Relaxed structures: amorphous Sn61Si18Ga11Zn10 oxide

A learned potential made each cell by melting and quenching, and DFT then relaxed it at 0 K.

A cell of the glass, with its volume free (Ga4O64Si6Sn21Zn4), relaxed in r2SCAN+rVV10:
99
Lattice="10.6933 0 0 0 10.6933 0 0 0 10.6933" pbc="T T T"
Sn 1.609 1.555 0.13
O 5.863 5.292 0.079
O 2.978 5.473 0.397
Sn 0.822 4.88 0.576
O 4.172 9.83 0.615
Si 7.253 0.531 0.719
O 7.14 7.718 0.95
O 3.337 1.691 1
O 0.099 6.618 0.96
O 0.328 9.582 1.248
Si 6.505 6.186 1.265
O 5.873 1.042 1.394
Si 4.328 0.547 1.495
O 8.39 10.648 1.802
O 0.674 1.594 1.942
O 7.797 5.481 1.911
O 2.655 7.401 2.207
Sn 3.569 5.465 2.338
O 5.316 6.667 2.318
O 10.043 4.008 2.382
O 1.834 4.405 2.351
Sn 0.68 7.829 2.404
Zn 4.119 8.668 2.405
O 5.047 4.069 2.552
Sn 10.256 0.124 2.822
O 3.754 0.071 2.94
Si 8.603 4.509 2.941
O 9.421 7.772 2.89
Sn 7.832 8.816 2.949
O 7.567 3.245 3.07
O 5.988 9.433 3.158
Sn 0.877 3.055 3.475
Si 6.028 3.352 3.618
O 0.852 9.503 3.764
O 5.521 1.932 4.073
O 10.297 1.619 4.236
O 0.951 6.765 4.201
O 2.544 2.494 4.348
O 3.713 5.714 4.345
O 8.983 9.987 4.344
O 8.803 5.276 4.357
O 3.658 8.697 4.399
Zn 5.645 6.097 4.464
O 7.002 7.548 4.529
Sn 3.846 1.119 4.653
O 6.143 4.337 4.979
Sn 5.505 8.921 5.126
Sn 2.694 7.158 5.24
O 0.429 3.885 5.298
Ga 10.565 9.211 5.332
Sn 10.393 5.774 5.452
O 5.249 0.062 5.734
O 7.935 2.349 5.933
O 9.752 7.693 6.074
Sn 9.789 1.687 6.187
Ga 7.952 7.643 6.166
O 4.676 7.375 6.291
O 1.648 8.539 6.435
O 0.181 10.676 6.494
O 2.992 0.929 6.577
O 7.04 9.219 6.618
O 1.621 5.993 6.653
Sn 6.942 3.998 6.819
O 7.072 6.189 6.841
Sn 6.762 0.604 7.029
Zn 1.41 3.856 6.989
O 5.696 2.348 7.064
O 9.423 5.101 7.064
Sn 1.897 10.259 7.605
O 10.648 2.605 7.741
O 8.564 0.831 7.911
O 3.011 3.552 7.878
Sn 5.475 6.694 8.011
O 5.434 4.746 8.111
Sn 4.056 1.854 8.156
Sn 1.808 7.326 8.294
O 3.332 8.958 8.385
O 5.34 0.296 8.539
O 7.871 3.742 8.659
O 3.544 6.386 8.721
O 0.839 9.042 8.913
Sn 9.283 5.541 8.97
O 2.5 0.814 9.139
O 0.584 5.997 9.181
Sn 9.273 2.283 9.257
O 5.922 8.19 9.256
O 7.76 6.695 9.395
Sn 3.729 4.517 9.534
Ga 4.669 9.582 9.535
O 8.934 8.784 9.671
O 4.755 2.829 9.82
O 10.516 0.861 10.075
Si 7.453 8.3 10.091
O 1.678 3.417 10.211
Zn 6.538 3.522 10.199
Ga 10.372 9.644 10.213
O 9.781 4.07 10.282
O 6.915 9.936 10.498
O 7.782 1.878 10.624

A cell of the glass, with its volume free (Ga4O67Si7Sn22Zn3), relaxed in r2SCAN+rVV10:
103
Lattice="11.1323 0 0 0 11.1323 0 0 0 11.1323" pbc="T T T"
O 7.455 3.339 0.161
O 2.869 7.491 0.221
O 1.236 1.681 0.639
Zn 1.859 3.468 0.554
O 1.105 10.172 0.589
O 7.486 7.853 0.657
O 10.409 8.349 0.671
Sn 7.332 1.555 1.017
Sn 2.965 9.405 1.047
O 9.092 5.694 1.074
O 5.006 9.768 1.061
O 9.952 10.79 1.34
O 1.324 5.05 1.46
Si 0.028 9.581 1.801
O 7.273 10.663 1.825
O 5.533 1.681 1.877
Sn 2.905 6.257 1.864
Sn 9.08 7.396 2.1
O 3.129 2.94 2.159
O 1.326 8.514 2.311
O 3.238 10.972 2.374
O 4.682 5.36 2.452
O 3.879 7.925 2.475
Sn 1.848 1.388 2.611
O 8.481 1.722 2.655
Sn 5.271 10.938 2.764
Ga 8.902 10.865 2.899
O 0.252 2.598 2.974
O 10.022 9.006 3.033
O 0.564 10.869 3.048
Sn 0.015 4.571 3.08
Sn 5.674 7.349 3.112
Sn 4.885 3.234 3.156
O 9.21 4.259 3.225
O 10.559 6.498 3.262
O 7.559 7.091 3.348
Si 8.319 3.039 3.698
O 6.77 3.497 3.695
O 2.103 6.201 3.733
O 5.634 9.318 3.914
Sn 0.775 7.704 4.068
O 5.058 1.22 4.307
O 8.325 10.638 4.546
O 2.046 1.371 4.633
O 4.079 3.862 4.888
Ga 1.138 10.941 4.851
O 0.417 4.222 5.025
Zn 3.519 5.758 4.981
O 4.966 6.984 4.969
Zn 0.044 2.337 5.089
O 8.927 2.425 5.106
O 1.62 9.207 5.16
Ga 8.327 0.799 5.754
O 10.909 0.517 5.916
Si 5.014 0.774 5.881
Sn 5.084 8.727 5.906
O 4.235 10.491 5.938
O 0.703 7.012 5.979
O 6.539 0.944 6.471
Ga 0.866 5.206 6.468
O 2.703 5.325 6.7
O 6.843 9.066 6.68
Sn 3.569 3.512 6.797
O 4.029 1.58 6.916
Sn 1.535 8.51 7.103
O 1.65 2.951 7.304
O 3.594 8.293 7.351
O 8.806 0.293 7.482
O 6.094 6.524 7.633
O 10.684 8.874 7.605
O 1.725 10.565 7.623
O 10.814 4.955 7.786
Sn 10.71 10.908 7.787
O 5.109 4.006 7.909
Sn 7.109 8.096 8.337
Sn 7.069 0.507 8.549
O 5.27 10.808 8.502
Sn 3.394 0.084 8.563
Si 5.413 5.42 8.637
O 7.707 2.397 8.753
Si 1.392 2.478 8.816
O 0.13 1.444 8.964
O 1.54 7.857 8.991
O 8.752 7.257 9.232
O 3.998 5.923 9.275
O 7.737 9.772 9.328
O 2.737 1.784 9.404
Si 10.861 4.873 9.361
Sn 3.591 7.836 9.447
Sn 10.718 8.152 9.75
O 10.499 10.229 9.706
O 0.956 3.772 9.791
O 9.374 4.261 9.806
O 5.627 8.245 9.794
O 6.484 5.228 9.859
Si 8.449 2.932 10.06
O 3.238 9.802 10.054
O 11.023 6.213 10.182
O 6.633 0.503 10.603
Sn 8 6.04 10.692
O 9.256 1.706 10.839
Sn 10.935 0.585 10.972
Sn 6.631 9.592 11.064

A cell of the glass, with its volume free (Ga4O66Si6Sn22Zn4), relaxed in r2SCAN+rVV10:
102
Lattice="10.8026 0 0 0 10.8026 0 0 0 10.8026" pbc="T T T"
O 3.109 0.672 0.149
O 5.683 1.961 0.286
O 6.573 6.871 0.341
O 1.126 7.149 0.257
Si 9.036 4.782 0.374
O 1.018 9.928 0.352
O 10.27 3.705 0.511
Sn 3.771 2.584 0.583
O 8.643 8.365 0.791
O 4.482 5.391 1.029
O 9.525 0.555 1.19
O 2 3.257 1.231
Zn 10.195 9.383 1.354
Sn 2.525 10.279 1.69
O 8.902 5.533 1.799
Si 1.626 7.324 1.76
O 2.946 8.299 1.805
Ga 5.858 9.991 1.781
Ga 6.344 2.401 1.991
Sn 7.749 7.057 2.142
O 7.04 0.644 2.214
O 2.24 5.959 2.38
O 4.538 2.695 2.497
Si 8.693 0.553 2.554
O 7.468 3.603 2.676
O 0.423 7.94 2.683
Sn 4.212 6.228 2.823
O 6.531 8.56 2.75
O 4.274 10.379 2.751
Zn 1.424 4.142 2.854
O 1.299 0.135 3.056
O 6.205 5.817 3.103
O 8.979 9.877 3.131
O 9.02 1.619 3.663
Si 6.884 4.472 3.928
O 8.742 7.46 3.885
O 2.126 2.71 4.091
O 0.384 5.234 4.097
O 4.256 7.623 4.256
O 3.651 5.046 4.391
Sn 10.662 7.175 4.535
Sn 7.697 9.185 4.504
Sn 4.046 3.02 4.586
O 5.948 3.386 4.689
Sn 1.674 0.899 4.832
Sn 4.255 9.626 4.821
O 6.077 10.246 4.884
O 7.716 5.269 5.039
O 9.685 3.498 5.22
O 3.853 0.975 5.326
O 2.286 9.844 5.454
Sn 9.061 1.717 5.623
Si 0.011 4.528 5.565
O 1.773 7.224 5.56
O 10.44 8.719 5.843
Sn 3.597 6.452 5.931
O 8.538 10.568 5.887
O 0.208 1.214 6.111
O 10.132 5.91 6.225
O 7.526 8.192 6.224
O 1.213 4.06 6.5
O 3.784 3.109 6.627
O 5.294 5.511 6.594
Sn 7.105 6.317 6.622
O 4.195 8.349 6.642
O 7.68 2.232 6.895
Sn 1.38 8.753 6.928
Ga 4.202 1.338 7.312
Sn 9.108 9.399 7.385
Zn 0.831 2.525 7.613
O 2.456 1.02 7.886
O 3.199 5.875 7.881
O 7.96 5.242 7.978
O 0.197 10.009 8.119
O 5.156 10.624 8.146
Sn 4.376 4.183 8.176
O 0.796 7.259 8.153
O 9.096 7.579 8.209
O 9.942 3.645 8.306
Sn 10.148 5.717 8.29
O 5.496 2.333 8.43
Sn 7.945 3.308 8.541
O 6.317 7.517 8.538
Sn 4.722 8.71 8.572
O 2.658 9.033 8.753
O 7.887 9.779 8.984
Sn 1.612 0.059 9.441
O 1.053 5.061 9.381
Sn 2.172 6.732 9.446
O 8.161 1.535 9.513
O 5.567 4.989 9.496
Sn 6.42 0.625 9.558
O 0.619 1.843 9.649
O 3.155 3.441 9.681
Sn 7.919 7.834 9.808
O 4.12 7.246 10.047
O 9.299 6.045 10.137
Ga 1.149 3.551 10.395
O 7.821 3.921 10.536
Si 5.24 6.102 10.582
Zn 9.68 1.882 10.674
O 5.764 9.869 10.733

A cell of the glass, with its volume free (Ga4O63Si6Sn21Zn3), relaxed in r2SCAN+rVV10:
97
Lattice="10.664 0 0 0 10.664 0 0 0 10.664" pbc="T T T"
O 3.389 3.906 0.03
Sn 8.463 5.335 0.148
Sn 8.898 8.281 0.096
Sn 5.689 8.038 0.369
Sn 7.368 2.408 0.516
Ga 0.129 1.24 0.563
O 1.232 2.752 0.625
O 10.115 6.415 0.69
O 4.882 6.158 0.89
O 8.934 1.262 1.06
O 7.457 7.019 1.054
O 2.794 10.569 1.173
O 6.048 1.31 1.408
O 7.244 4.284 1.386
O 1.761 7.852 1.436
Sn 2.574 3.608 1.871
O 0.333 0.135 2.04
O 8.805 8.986 2.011
Sn 5.638 5.182 2.52
Sn 0.428 6.662 2.453
O 5.65 8.353 2.451
O 4.424 3.708 2.627
Sn 1.878 9.592 2.611
Sn 9.124 0.162 2.829
O 1.736 5.212 2.857
Ga 7.886 7.612 2.91
Si 6.104 1.273 3.035
O 9.309 6.362 3.299
O 2.109 2.484 3.385
O 7.141 -0.001 3.463
O 6.884 2.591 3.544
O 4.682 0.917 3.634
O 0.543 8.318 3.588
O 6.859 6.202 3.674
O 9.562 1.882 3.829
O 4.286 6.409 3.782
Si 4.726 7.997 3.763
O 3.362 8.883 3.896
O 1.879 0.159 4.376
Zn 2.821 5.259 4.517
O 8.159 8.323 4.694
O 9.766 10.257 4.716
Sn 3.385 1.884 4.772
O 9.182 4.123 5.121
O 5.54 8.444 5.14
Sn 0.295 1.214 5.202
Sn 8.199 5.771 5.197
Sn 8.026 2.575 5.253
O 3.959 3.792 5.288
Sn 10.211 8.425 5.384
Sn 7.051 9.838 5.453
O 6.553 4.308 5.551
O 1.584 2.642 5.926
O 9.927 6.552 5.993
O 1.52 8.117 5.958
Sn 2.792 9.686 5.957
O 7.009 1.023 6.051
O 3.913 0.591 6.211
Si 5.147 4.209 6.326
O 1.889 5.278 6.317
O 9.588 1.771 6.486
O 7.386 6.684 6.809
O 1.109 10.645 6.812
Si 1.49 3.829 7.064
O 3.738 8.174 7.119
O 4.726 5.556 7.178
O 9.481 9.029 7.224
Sn 5.654 7.484 7.285
O 5.211 2.948 7.365
O 6.523 9.391 7.42
Sn 2.127 6.915 7.486
O 7.796 3.204 7.688
O 0.074 3.976 7.84
Zn 9.334 7.051 7.768
O 2.617 3.583 8.189
Sn 9.557 2.453 8.355
Si 6.395 2.919 8.436
O 0.567 7.537 8.545
Sn 0.145 10.025 8.458
O 8.927 0.512 8.763
Ga 7.228 10.473 8.773
O 0.506 1.399 9.342
O 2.816 6.385 9.295
O 5.611 6.98 9.251
O 6.574 1.557 9.369
O 8.482 6.74 9.411
O 2.088 9.598 9.355
O 6.083 4.061 9.585
O 3.506 1.156 9.668
Ga 2.369 2.558 9.682
Sn 4.44 5.305 9.682
O 8.88 3.448 10.161
Zn 1.584 7.824 10.216
O 7.211 9.281 10.237
O 4.513 9.368 10.243
O 10.378 9.439 10.33
Si 3.235 10.361 10.278

A cell of the glass, with its volume free (Ga4O64Si6Sn21Zn4), relaxed in r2SCAN+rVV10:
99
Lattice="10.6502 0 0 0 10.6502 0 0 0 10.6502" pbc="T T T"
O 7.179 2.24 0.064
O 10.145 0.665 0.249
O 8.124 5.469 0.439
O 6.346 8.503 0.59
Sn 5.317 3.131 0.728
Sn 8.225 0.764 0.861
Sn 1.585 4.641 1.045
Sn 6.523 6.451 0.978
Ga 4.51 8.626 1.124
Zn 1.023 10.2 1.143
O 2.147 6.618 1.28
O 3.522 10.365 1.268
O 0.398 3.104 1.393
O 3.526 4.152 1.55
O 5.584 1.56 1.949
O 4.714 6.908 1.867
O 6.008 4.588 2.102
Si 4.532 0.424 2.333
O 8.255 10.023 2.299
O 10.052 7.282 2.482
O 9.051 1.823 2.579
O 7.336 7.284 2.634
O 0.857 0.849 2.675
Si 10.632 2.266 2.7
O 1.702 9.1 2.7
O 5.296 9.692 2.78
O 1.102 5.173 3.131
Sn 4.056 5.409 3.112
Sn 1.263 7.223 3.104
O 8.604 5.228 3.44
Si 8.776 6.838 3.354
O 3.593 1.042 3.501
Sn 7.027 9.083 3.577
Zn 9.359 0.215 3.766
Ga 6.934 4.624 3.986
Sn 1.999 10.517 4.137
O 0.23 2.796 4.193
O 2.895 6.696 4.229
O 3.161 3.829 4.271
O 5.488 5.777 4.451
O 8.603 8.014 4.537
O 6.093 3.041 4.64
O 0.076 10.161 4.91
O 7.831 0.084 5.005
Sn 1.172 4.316 4.982
Sn 4.05 2.317 5.178
O 6.032 8.566 5.229
O 3.142 9.25 5.216
O 0.71 7.653 5.312
O 2.221 1.32 5.572
O 5.275 0.829 5.7
O 7.579 5.445 5.721
Sn 7.124 1.772 5.841
O 8.635 3.03 6.008
O 10.278 5.068 6.031
Si 0.098 8.997 6.067
Sn 5.995 6.686 6.239
Sn 2.506 7.275 6.299
Ga 4.655 9.626 6.312
Si 8.79 4.599 6.417
Zn 7.685 9.178 6.434
O 2.352 5.098 6.472
O 4.326 7.725 6.961
O 9.484 8.973 7.066
O 1.291 9.443 7.095
O 4.034 2.717 7.217
O 5.393 5.187 7.392
Sn 1.704 0.729 7.458
O 6.209 10.102 7.516
O 1.168 2.721 7.643
O 7.08 7.678 7.619
O 3.636 10.648 7.717
O 6.868 2.155 7.856
O 8.401 4.875 8.024
O 1.545 7.031 8.055
O 10.32 0.691 8.207
Sn 2.697 3.93 8.171
Sn 5.164 1.202 8.43
Si 5.211 5.424 8.954
Sn 9.869 9.554 9.096
Ga 7.685 3.279 9.17
Sn 6.541 8.861 9.237
O 3.608 5.341 9.292
O 1.881 0.826 9.526
O 8.947 7.78 9.504
Sn 9.297 5.837 9.592
Sn 0.313 2.15 9.664
O 9.461 3.434 9.696
O 5.801 6.736 9.679
O 6.073 4.258 9.756
O 8.058 10.213 9.773
O 4.289 2.33 9.87
Zn 3.332 10.305 9.875
O 5.335 10.436 9.881
O 1.759 3.59 9.962
Sn 1.889 7.312 9.953
O 3.538 8.372 10.181
O 0.473 5.83 10.308
O 0.754 8.964 10.292

A cell of the glass, with its volume free (Ga4O67Si7Sn22Zn3), relaxed in r2SCAN+rVV10:
103
Lattice="10.7521 0 0 0 10.7521 0 0 0 10.7521" pbc="T T T"
Sn 5.447 2.221 0.122
Sn 7.627 10.12 0.101
O 7.01 8.253 0.184
O 1.72 9.709 0.281
Ga 2.113 0.82 0.38
O 7.287 5.72 0.73
Zn 5.394 5.499 0.838
O 9.973 6.201 0.85
Sn 2.959 8.101 0.827
O 9.44 9.124 0.802
Ga 2.625 3.921 0.865
O 4.521 3.738 1.02
Sn 8.383 4.082 1.036
O 3.961 0.844 1.241
O 8.062 0.794 1.386
Zn 8.283 7.339 1.354
O 1.842 2.309 1.535
O 9.812 2.785 1.461
O 1.561 5.056 1.722
O 4.04 6.611 1.844
Si 0.53 6.22 1.859
Si 9.475 1.336 2.04
O 1.213 7.695 1.977
O -0.001 0.374 2.062
O 3.515 9.217 2.351
Zn 0.097 9.289 2.464
Si 3.847 10.733 2.616
O 6.122 2.222 2.704
O 7.211 9.621 2.901
O 8.096 4.241 3.001
Si 1.953 2.236 3.19
O 8.11 7.199 3.288
O 3.101 3.344 3.43
O 10.605 6.103 3.356
Si 4.415 6.591 3.443
O 2.596 0.7 3.506
O 8.838 1.404 3.615
Sn 6.94 0.67 3.717
O 5.232 5.211 3.656
O 4.953 0.145 3.797
O 5.513 7.732 3.768
Si 7.019 8.292 3.824
Sn 5.009 3.317 3.941
O 0.675 2.383 4.099
Sn 8.883 5.411 4.291
O 0.333 8.895 4.412
O 3.232 6.795 4.573
Sn 0.906 6.981 4.936
Ga 9.872 2.089 5
O 7.307 8.725 5.347
O 3.583 9.19 5.301
O 6.654 3.298 5.415
Sn 3.55 0.34 5.532
O 4.327 2.195 5.508
O 9.611 3.843 5.539
O 1.391 5.177 5.466
O 7.238 5.829 5.564
O 9.669 6.621 5.738
O 6.853 0.641 5.755
O 9.675 0.616 6.123
O 1.71 0.617 6.259
Sn 0.285 9.825 6.27
Sn 4.015 7.646 6.4
Si 6.689 4.588 6.461
O 1.274 8.028 6.637
Sn 8.023 7.433 6.658
Sn 0.489 4.201 6.87
O 5.123 4.442 6.911
Sn 5.721 2.114 7.022
O 9.217 9.031 7.077
O 5.825 7.226 7.217
O 4.621 0.436 7.29
Sn 8.015 10.629 7.324
O 2.182 3.162 7.396
O 3.102 6.142 7.514
O 7.682 4.368 7.687
O 10.319 2.697 7.933
O 7.452 1.696 8.021
O 3.351 8.731 8.045
O 0.372 5.715 8.21
O 0.676 10.292 8.208
Sn 1.358 1.514 8.289
O 6.471 9.47 8.425
Sn 3.854 4.515 8.54
Sn 1.769 7.353 8.498
O 8.05 6.953 8.642
Ga 8.515 3.092 8.751
O 4.986 2.792 8.895
Sn 4.478 10.188 9.02
Sn 6.069 7.514 9.282
O 8.829 10.591 9.32
O 3.044 0.846 9.445
O 10.738 7.966 9.355
Sn 9.719 6.224 9.536
O 5.093 5.799 9.648
O 2.484 3.91 9.826
O 9.308 4.331 9.934
Sn 10.639 9.902 10.042
O 0.521 1.17 10.153
O 5.904 0.372 10.313
O 2.296 6.774 10.29
O 4.539 8.646 10.335
O 7.28 2.933 10.545
